Relaxed point defects in Bi4GeS7 (P-3m1)

Each is one defect in a periodic cell, named by the atoms that it adds and removes. Nearby atoms may have rearranged, and its site needn't be the most stable one. Unless it was free, the lattice is the bulk crystal's, which may come from another functional.

In in place of one Ge atom (Bi28Ge6InS49, charge +1), relaxed in r2SCAN+rVV10:
84
Lattice="7.9678 6.9003 0 9.9598 -3.4502 0 1.992 3.4502 -21.8747" pbc="T T T"
Ge 11.98 6.884 -21.86
Ge 15.912 6.898 -21.867
S 10.006 1.103 -20.432
S 3.915 4.562 -20.423
S 7.964 4.58 -20.402
S 11.949 4.608 -20.391
S 15.905 4.595 -20.39
S 13.95 8.021 -20.387
S 9.978 8.101 -20.414
Bi 3.978 2.281 -18.471
Bi 7.949 2.296 -18.458
Bi 11.966 2.294 -18.48
Bi 5.993 5.748 -18.478
Bi 9.965 5.728 -18.474
Bi 13.945 5.738 -18.478
Bi 17.926 5.755 -18.48
S 11.945 -0.015 -17.032
S 5.996 3.422 -17.028
S 13.955 3.413 -17.033
S 9.958 3.455 -17.035
S 7.944 6.875 -17.043
S 11.932 6.872 -17.028
S 15.94 6.884 -17.028
S 5.973 1.163 -14.268
S 9.957 1.167 -14.271
S 13.942 1.161 -14.27
S 7.966 4.615 -14.269
S 11.952 4.611 -14.269
S 15.934 4.613 -14.267
S 9.955 8.062 -14.268
Bi 3.98 2.304 -12.806
Bi 7.965 2.306 -12.807
Bi 11.948 2.302 -12.808
Bi 5.973 5.752 -12.808
Bi 9.959 5.752 -12.807
Bi 13.941 5.754 -12.807
Bi 17.925 5.757 -12.807
S 7.967 0.002 -10.938
S 11.949 -0.001 -10.938
S 5.974 3.449 -10.939
S 13.943 3.449 -10.938
S 9.958 3.45 -10.939
S 7.967 6.9 -10.938
S 11.95 6.898 -10.938
Bi 1.996 1.149 -9.07
Bi 5.975 1.148 -9.071
Bi 9.961 1.149 -9.071
Bi 13.942 1.141 -9.071
Bi 7.968 4.592 -9.068
Bi 11.951 4.594 -9.071
Bi 15.936 4.599 -9.069
S 9.962 -1.161 -7.609
S 3.984 2.285 -7.606
S 7.964 2.284 -7.607
S 11.953 2.285 -7.609
S 5.973 5.738 -7.61
S 9.958 5.735 -7.609
S 13.942 5.739 -7.61
S 3.973 0.011 -4.851
S 7.981 0.022 -4.85
S 5.958 3.486 -4.85
S 13.926 3.483 -4.855
S 7.967 6.92 -4.854
S 11.966 0.027 -4.842
S 9.957 3.444 -4.848
Bi 1.992 1.144 -3.403
Bi 5.975 1.162 -3.401
Bi 9.956 1.175 -3.406
Bi 13.926 1.153 -3.413
Bi 7.958 4.605 -3.406
Bi 11.973 4.609 -3.425
Bi 15.938 4.625 -3.407
S 9.943 -1.203 -1.467
S 5.958 -1.128 -1.506
S 4.007 2.317 -1.489
S 7.947 2.293 -1.494
S 11.949 2.308 -1.479
S 16.005 2.328 -1.459
S 9.907 5.794 -1.458
Ge 4.019 0.005 -0.011
Ge 7.961 0.024 -0.015
Ge 11.981 0.046 0.001
Ge 5.973 3.42 -0.031
In 7.97 6.899 -0.004

In in place of one Ge atom (Bi28Ge6InS49, atomic moments summing to 0.7 μB), relaxed in r2SCAN+rVV10:
84
Lattice="7.9678 6.9003 0 9.9598 -3.4502 0 1.992 3.4502 -21.8747" pbc="T T T"
Ge 13.959 3.513 -21.864
Ge 15.914 6.874 -21.855
Ge 12.011 6.898 -21.847
S 9.904 1.136 -20.383
S 4.015 4.612 -20.379
S 7.942 4.579 -20.381
S 11.975 4.606 -20.396
S 15.887 4.612 -20.394
S 9.978 8.002 -20.373
S 13.924 8.001 -20.396
Bi 3.986 2.288 -18.487
Bi 7.982 2.275 -18.483
Bi 11.945 2.298 -18.5
Bi 5.961 5.723 -18.487
Bi 13.938 5.735 -18.491
Bi 17.926 5.733 -18.491
Bi 9.957 5.761 -18.495
S 11.944 -0.018 -17.051
S 5.958 3.434 -17.028
S 9.954 3.405 -17.038
S 13.917 3.412 -17.037
S 7.978 6.882 -17.036
S 11.934 6.888 -17.032
S 15.945 6.864 -17.032
S 5.97 1.159 -14.274
S 9.957 1.159 -14.268
S 13.937 1.16 -14.269
S 7.962 4.611 -14.273
S 11.944 4.614 -14.272
S 15.928 4.608 -14.277
S 9.953 8.064 -14.27
Bi 3.977 2.3 -12.812
Bi 7.962 2.3 -12.815
Bi 11.947 2.304 -12.813
Bi 13.939 5.749 -12.814
Bi 17.918 5.748 -12.813
Bi 5.969 5.755 -12.814
Bi 9.953 5.755 -12.814
S 7.961 -0.002 -10.941
S 11.946 -0.002 -10.944
S 5.971 3.447 -10.942
S 9.954 3.447 -10.943
S 13.937 3.447 -10.942
S 7.962 6.897 -10.94
S 11.948 6.896 -10.942
Bi 1.988 1.145 -9.073
Bi 5.972 1.143 -9.069
Bi 9.956 1.142 -9.07
Bi 13.941 1.146 -9.068
Bi 7.965 4.594 -9.071
Bi 11.948 4.593 -9.071
Bi 15.93 4.593 -9.074
S 9.951 -1.171 -7.617
S 3.979 2.286 -7.611
S 7.964 2.283 -7.611
S 11.946 2.284 -7.611
S 5.975 5.735 -7.614
S 9.954 5.735 -7.615
S 13.937 5.734 -7.612
S 3.951 0.026 -4.861
S 7.963 0.004 -4.862
S 11.921 0.008 -4.858
S 5.983 3.476 -4.865
S 9.957 3.486 -4.863
S 13.951 3.464 -4.87
S 7.965 6.918 -4.846
Bi 9.96 1.143 -3.405
Bi 1.985 1.162 -3.402
Bi 5.974 1.16 -3.405
Bi 13.956 1.177 -3.416
Bi 7.975 4.606 -3.41
Bi 11.934 4.624 -3.411
Bi 15.921 4.615 -3.406
S 5.982 -1.11 -1.509
S 9.922 -1.098 -1.522
S 4.009 2.298 -1.495
S 7.91 2.288 -1.501
S 11.948 2.3 -1.509
S 15.908 2.267 -1.51
S 9.989 5.742 -1.522
Ge 5.987 3.402 -0.052
In 0.003 0 -0.009
Ge 7.936 0.024 -0.048
Ge 4.021 0.05 -0.017

In in place of one Ge atom (Bi64Ge15InS112, charge -1), relaxed in r2SCAN+rVV10:
192
Lattice="15.9356 0 0 7.9678 13.8007 0 0 0 21.8747" pbc="T T T"
In 0.007 0.006 0
Ge 4.025 0.021 0.011
Ge 11.923 0.004 0.005
Ge 5.983 3.459 0.014
Ge 9.962 3.454 0.017
Ge 3.993 6.906 -0.002
Ge 7.972 6.903 0.018
Ge 11.956 6.903 -0.001
S 2.135 1.222 1.546
S 5.977 1.154 1.487
S 9.954 1.155 1.489
S 3.99 4.603 1.487
S 7.968 4.6 1.5
S 11.944 4.605 1.487
S 15.936 4.613 1.482
S 5.978 8.036 1.49
S 9.961 8.041 1.487
S 13.943 8.047 1.479
S 17.93 8.048 1.478
S 11.962 11.496 1.482
S 15.935 11.503 1.477
S 19.909 11.497 1.48
S 13.804 1.219 1.551
S 7.964 11.35 1.554
Bi 3.984 2.3 3.379
Bi 7.972 2.329 3.432
Bi 11.959 2.3 3.375
Bi 15.938 2.31 3.362
Bi 6.003 5.739 3.43
Bi 9.941 5.739 3.431
Bi 13.946 5.755 3.369
Bi 17.934 5.753 3.37
Bi 7.974 9.207 3.373
Bi 11.957 9.201 3.37
Bi 15.943 9.204 3.359
Bi 19.929 9.199 3.369
Bi 9.972 12.649 3.363
Bi 21.913 12.647 3.362
Bi 13.951 12.655 3.372
Bi 17.933 12.657 3.372
S 13.965 3.45 4.823
S 17.905 3.451 4.824
S 11.961 6.902 4.836
S 15.937 6.905 4.814
S 19.91 6.905 4.837
S 13.95 10.346 4.814
S 17.925 10.346 4.814
S 9.974 10.361 4.824
S 21.901 10.357 4.825
S 7.968 13.799 4.808
S 11.947 13.781 4.826
S 15.935 13.788 4.838
S 19.924 13.783 4.824
S 6.022 3.472 4.881
S 9.913 3.471 4.881
S 7.965 6.849 4.879
S 1.995 1.156 7.61
S 5.978 1.154 7.611
S 9.965 1.154 7.612
S 13.949 1.156 7.609
S 3.986 4.605 7.609
S 7.972 4.606 7.622
S 11.958 4.606 7.609
S 15.94 4.609 7.61
S 5.979 8.057 7.611
S 9.965 8.058 7.61
S 13.95 8.058 7.612
S 17.93 8.057 7.612
S 7.972 11.509 7.607
S 11.957 11.506 7.611
S 15.94 11.505 7.611
S 19.923 11.506 7.61
Bi 3.987 2.306 9.061
Bi 7.972 2.305 9.066
Bi 11.957 2.307 9.06
Bi 15.94 2.307 9.061
Bi 5.98 5.755 9.065
Bi 9.964 5.755 9.064
Bi 13.947 5.754 9.062
Bi 17.932 5.754 9.063
Bi 7.972 9.208 9.059
Bi 11.956 9.206 9.063
Bi 15.941 9.207 9.064
Bi 19.924 9.206 9.062
Bi 9.964 12.655 9.06
Bi 13.948 12.656 9.063
Bi 17.932 12.655 9.062
Bi 21.916 12.656 9.06
S 0.002 0.003 10.935
S 3.984 0.002 10.935
S 7.97 0.003 10.935
S 11.954 0.003 10.935
S 1.993 3.452 10.936
S 5.976 3.452 10.934
S 9.963 3.452 10.934
S 13.946 3.452 10.935
S 3.985 6.903 10.935
S 7.97 6.905 10.933
S 11.954 6.903 10.935
S 15.937 6.901 10.935
S 5.977 10.354 10.934
S 9.961 10.354 10.935
S 13.943 10.353 10.936
S 17.931 10.354 10.936
Bi 1.991 1.15 12.809
Bi 5.975 1.15 12.807
Bi 9.958 1.15 12.807
Bi 13.943 1.15 12.809
Bi 3.983 4.6 12.807
Bi 7.966 4.599 12.805
Bi 11.951 4.6 12.806
Bi 15.934 4.599 12.81
Bi 5.974 8.052 12.806
Bi 9.959 8.051 12.807
Bi 13.943 8.051 12.805
Bi 17.927 8.052 12.804
Bi 7.966 11.5 12.808
Bi 11.95 11.5 12.81
Bi 15.934 11.501 12.804
Bi 19.919 11.501 12.809
S 15.935 9.201 14.248
S 3.984 2.299 14.259
S 7.966 2.3 14.258
S 11.95 2.299 14.259
S 15.935 2.297 14.261
S 5.977 5.748 14.258
S 9.956 5.747 14.257
S 13.942 5.747 14.26
S 17.927 5.748 14.258
S 7.966 9.197 14.259
S 11.949 9.198 14.26
S 19.921 9.2 14.26
S 9.957 12.649 14.26
S 21.912 12.65 14.261
S 13.941 12.651 14.259
S 17.928 12.651 14.259
S 3.988 0.024 17.048
S 7.978 0.02 17.033
S 11.964 0.024 17.047
S 2.012 3.448 17.045
S 13.938 3.444 17.045
S 4.003 6.904 17.032
S 11.951 6.904 17.032
S 15.944 6.958 16.99
S 13.995 10.332 16.989
S 17.896 10.332 16.99
S 6.001 10.353 17.043
S 9.953 10.354 17.044
S 0.009 0.01 17.061
S 5.989 3.46 17.055
S 9.963 3.46 17.055
S 7.976 6.904 17.054
Bi 13.972 8.069 18.437
Bi 17.91 8.07 18.439
Bi 15.94 11.479 18.441
Bi 2.001 1.16 18.509
Bi 5.983 1.151 18.5
Bi 9.963 1.152 18.5
Bi 13.943 1.16 18.507
Bi 3.986 4.61 18.498
Bi 7.972 4.605 18.509
Bi 11.955 4.607 18.5
Bi 15.94 4.599 18.496
Bi 5.979 8.058 18.497
Bi 9.969 8.055 18.499
Bi 7.976 11.498 18.507
Bi 11.953 11.507 18.498
Bi 19.929 11.506 18.494
S 15.943 2.457 20.315
S 10.093 12.58 20.314
S 21.792 12.576 20.326
S 4.003 2.315 20.39
S 7.977 2.305 20.393
S 11.952 2.315 20.389
S 5.983 5.757 20.392
S 9.97 5.757 20.392
S 13.95 5.762 20.384
S 17.934 5.764 20.382
S 7.977 9.197 20.388
S 11.965 9.204 20.385
S 15.944 9.206 20.371
S 19.921 9.203 20.382
S 13.966 12.648 20.38
S 17.925 12.649 20.381
Ge 7.975 0.002 21.869
Ge 2.022 3.49 21.872
Ge 13.928 3.489 21.868
Ge 15.939 6.904 21.855
Ge 5.964 10.331 21.866
Ge 9.989 10.323 21.87
Ge 13.952 10.359 21.854
Ge 17.929 10.352 21.852

In in place of one Ge atom (Bi28Ge6InS49, charge +1), relaxed in HSE06:
84
Lattice="7.9678 6.9003 0 9.9598 -3.4502 0 1.992 3.4502 -21.8747" pbc="T T T"
Ge 13.979 3.506 -21.867
Ge 11.984 6.881 -21.855
Ge 15.904 6.899 -21.865
S 10.003 1.106 -20.44
S 3.916 4.564 -20.422
S 7.963 4.577 -20.412
S 11.954 4.609 -20.399
S 15.897 4.595 -20.402
S 13.949 8.02 -20.399
S 9.985 8.096 -20.42
Bi 3.972 2.276 -18.509
Bi 7.945 2.299 -18.484
Bi 11.97 2.288 -18.516
Bi 9.967 5.719 -18.503
Bi 13.946 5.735 -18.509
Bi 6.003 5.75 -18.506
Bi 17.93 5.76 -18.517
S 11.946 -0.02 -17.09
S 5.999 3.419 -17.09
S 13.962 3.404 -17.097
S 9.958 3.454 -17.096
S 7.947 6.871 -17.105
S 11.926 6.867 -17.091
S 15.943 6.885 -17.092
S 5.973 1.167 -14.221
S 9.958 1.169 -14.221
S 13.941 1.164 -14.222
S 7.964 4.616 -14.219
S 11.95 4.615 -14.22
S 15.932 4.616 -14.22
S 9.955 8.066 -14.221
Bi 3.98 2.304 -12.79
Bi 7.964 2.304 -12.788
Bi 11.948 2.304 -12.79
Bi 5.971 5.753 -12.791
Bi 9.956 5.754 -12.79
Bi 13.939 5.754 -12.791
Bi 17.924 5.756 -12.791
S 7.966 0.001 -10.939
S 11.949 -0.001 -10.938
S 5.973 3.45 -10.94
S 9.958 3.45 -10.939
S 13.943 3.45 -10.938
S 7.966 6.9 -10.94
S 11.949 6.899 -10.939
Bi 1.993 1.146 -9.087
Bi 5.977 1.147 -9.088
Bi 9.961 1.146 -9.087
Bi 13.944 1.145 -9.087
Bi 7.967 4.595 -9.087
Bi 11.952 4.596 -9.089
Bi 15.936 4.597 -9.087
S 9.961 -1.166 -7.657
S 3.984 2.283 -7.657
S 7.966 2.284 -7.657
S 11.952 2.284 -7.658
S 5.975 5.736 -7.656
S 9.958 5.731 -7.658
S 13.943 5.734 -7.658
S 3.969 0.009 -4.79
S 7.986 0.03 -4.788
S 11.964 0.033 -4.78
S 9.958 3.442 -4.788
S 5.952 3.491 -4.79
S 13.919 3.484 -4.796
S 7.971 6.921 -4.79
Bi 1.988 1.14 -3.365
Bi 5.974 1.164 -3.369
Bi 9.956 1.184 -3.38
Bi 13.92 1.151 -3.387
Bi 7.954 4.61 -3.371
Bi 11.979 4.607 -3.397
Bi 15.947 4.627 -3.372
S 9.934 -1.196 -1.462
S 5.958 -1.124 -1.491
S 4.013 2.318 -1.477
S 7.941 2.295 -1.485
S 11.95 2.307 -1.466
S 16.004 2.323 -1.451
S 9.909 5.792 -1.451
In 0.004 0.001 -0.004
Ge 4.028 0.005 -0.012
Ge 7.959 0.03 -0.016
Ge 5.969 3.406 -0.034

In in place of one Ge atom (Bi28Ge6InS49, atomic moments summing to 0.7 μB), relaxed in HSE06:
84
Lattice="7.9678 6.9003 0 9.9598 -3.4502 0 1.992 3.4502 -21.8747" pbc="T T T"
Ge 13.931 3.668 -21.756
Ge 15.923 6.783 -21.809
Ge 12.115 6.948 -21.768
S 9.886 1.089 -20.379
S 4.029 4.625 -20.359
S 7.877 4.583 -20.393
S 12.116 4.662 -20.363
S 15.805 4.667 -20.385
S 13.907 7.94 -20.37
S 10.056 8.02 -20.346
Bi 3.995 2.292 -18.522
Bi 8.03 2.271 -18.485
Bi 11.964 2.305 -18.53
Bi 5.961 5.686 -18.483
Bi 13.939 5.744 -18.46
Bi 9.953 5.803 -18.503
Bi 17.955 5.756 -18.501
S 11.948 -0.004 -17.111
S 5.992 3.442 -17.07
S 9.965 3.414 -17.097
S 13.894 3.374 -17.073
S 8.014 6.877 -17.081
S 11.88 6.898 -17.066
S 16.023 6.891 -17.056
S 5.965 1.156 -14.23
S 9.956 1.159 -14.22
S 13.934 1.155 -14.223
S 7.96 4.609 -14.223
S 11.937 4.613 -14.226
S 15.924 4.605 -14.232
S 9.946 8.066 -14.221
Bi 3.973 2.297 -12.798
Bi 7.957 2.295 -12.8
Bi 11.944 2.299 -12.798
Bi 5.965 5.75 -12.801
Bi 13.932 5.747 -12.801
Bi 17.915 5.749 -12.799
Bi 9.949 5.75 -12.8
S 7.952 -0.004 -10.948
S 11.943 -0.006 -10.95
S 5.965 3.442 -10.947
S 9.949 3.444 -10.948
S 13.936 3.446 -10.949
S 7.954 6.896 -10.946
S 11.948 6.893 -10.948
Bi 1.983 1.138 -9.097
Bi 5.968 1.139 -9.092
Bi 9.95 1.138 -9.094
Bi 13.936 1.146 -9.09
Bi 7.959 4.595 -9.098
Bi 11.945 4.593 -9.096
Bi 15.927 4.591 -9.097
S 9.953 -1.177 -7.673
S 3.973 2.283 -7.668
S 7.961 2.281 -7.669
S 11.938 2.28 -7.671
S 5.969 5.735 -7.668
S 9.949 5.728 -7.675
S 13.932 5.731 -7.663
S 3.874 0.009 -4.818
S 8.015 -0.006 -4.831
S 11.907 0 -4.796
S 5.973 3.518 -4.822
S 9.958 3.483 -4.8
S 13.901 3.451 -4.823
S 7.98 6.912 -4.775
Bi 1.976 1.134 -3.37
Bi 9.976 1.104 -3.388
Bi 5.98 1.176 -3.428
Bi 13.96 1.209 -3.405
Bi 7.971 4.608 -3.364
Bi 11.89 4.619 -3.4
Bi 15.921 4.628 -3.385
S 9.807 -1.114 -1.533
S 6.03 -1.042 -1.518
S 7.813 2.239 -1.527
S 4.124 2.251 -1.503
S 11.962 2.31 -1.491
S 15.895 2.252 -1.519
S 9.957 5.746 -1.539
Ge 7.853 -0.054 -0.169
Ge 6.018 3.302 -0.146
Ge 4.077 0.183 -0.026
In 7.987 6.891 -0.006

In in place of one Ge atom (Bi28Ge6InS49, charge -1), relaxed in HSE06:
84
Lattice="7.9678 6.9003 0 9.9598 -3.4502 0 1.992 3.4502 -21.8747" pbc="T T T"
Ge 6.026 3.5 -21.865
Ge 13.977 3.51 -21.872
Ge 12.012 6.866 -21.862
Ge 15.9 6.886 -21.866
S 11.977 4.598 -20.401
S 15.915 4.615 -20.397
S 13.92 8.01 -20.402
S 9.772 1.22 -20.318
S 7.947 4.58 -20.344
S 4.168 4.691 -20.325
S 9.962 7.85 -20.318
Bi 4.008 2.305 -18.509
Bi 8.004 2.266 -18.502
Bi 11.921 2.305 -18.515
Bi 5.945 5.71 -18.493
Bi 13.943 5.74 -18.533
Bi 17.936 5.702 -18.508
Bi 9.96 5.79 -18.508
S 11.952 -0.017 -17.115
S 9.977 3.311 -17.053
S 13.878 3.43 -17.091
S 15.953 6.826 -17.085
S 11.98 6.92 -17.086
S 5.865 3.469 -17.043
S 8.059 6.937 -17.046
S 5.976 1.164 -14.216
S 9.956 1.151 -14.211
S 13.937 1.169 -14.214
S 7.966 4.612 -14.221
S 11.944 4.622 -14.218
S 15.932 4.61 -14.22
S 9.963 8.07 -14.212
Bi 3.98 2.305 -12.79
Bi 7.966 2.301 -12.791
Bi 11.949 2.304 -12.791
Bi 5.972 5.755 -12.794
Bi 9.956 5.756 -12.792
Bi 13.942 5.752 -12.795
Bi 17.925 5.75 -12.789
S 7.965 -0.002 -10.937
S 11.952 0.002 -10.942
S 9.958 3.449 -10.939
S 13.939 3.448 -10.943
S 5.977 3.45 -10.935
S 7.965 6.896 -10.935
S 11.952 6.901 -10.941
Bi 1.99 1.144 -9.089
Bi 5.977 1.145 -9.081
Bi 9.959 1.144 -9.085
Bi 13.947 1.149 -9.082
Bi 7.969 4.599 -9.087
Bi 11.951 4.599 -9.087
Bi 15.935 4.593 -9.089
S 9.952 -1.171 -7.667
S 3.983 2.289 -7.661
S 7.972 2.281 -7.659
S 11.949 2.287 -7.657
S 5.981 5.731 -7.661
S 9.962 5.744 -7.665
S 13.94 5.733 -7.66
S 7.929 -0.025 -4.797
S 11.86 -0.037 -4.832
S 3.956 0.066 -4.796
S 14.046 3.433 -4.838
S 6.027 3.462 -4.799
S 9.947 3.58 -4.833
S 7.968 6.919 -4.771
Bi 9.963 1.119 -3.38
Bi 1.982 1.192 -3.372
Bi 5.978 1.159 -3.352
Bi 13.986 1.19 -3.394
Bi 8.005 4.6 -3.373
Bi 11.914 4.639 -3.377
Bi 15.908 4.598 -3.369
S 9.945 -0.95 -1.565
S 15.771 2.195 -1.552
S 10.119 5.668 -1.573
S 6 -1.115 -1.491
S 3.992 2.296 -1.481
S 7.923 2.303 -1.482
S 11.952 2.304 -1.537
In 0.007 0.003 -0.002
Ge 7.932 0.042 -0.027
Ge 5.97 3.414 -0.032
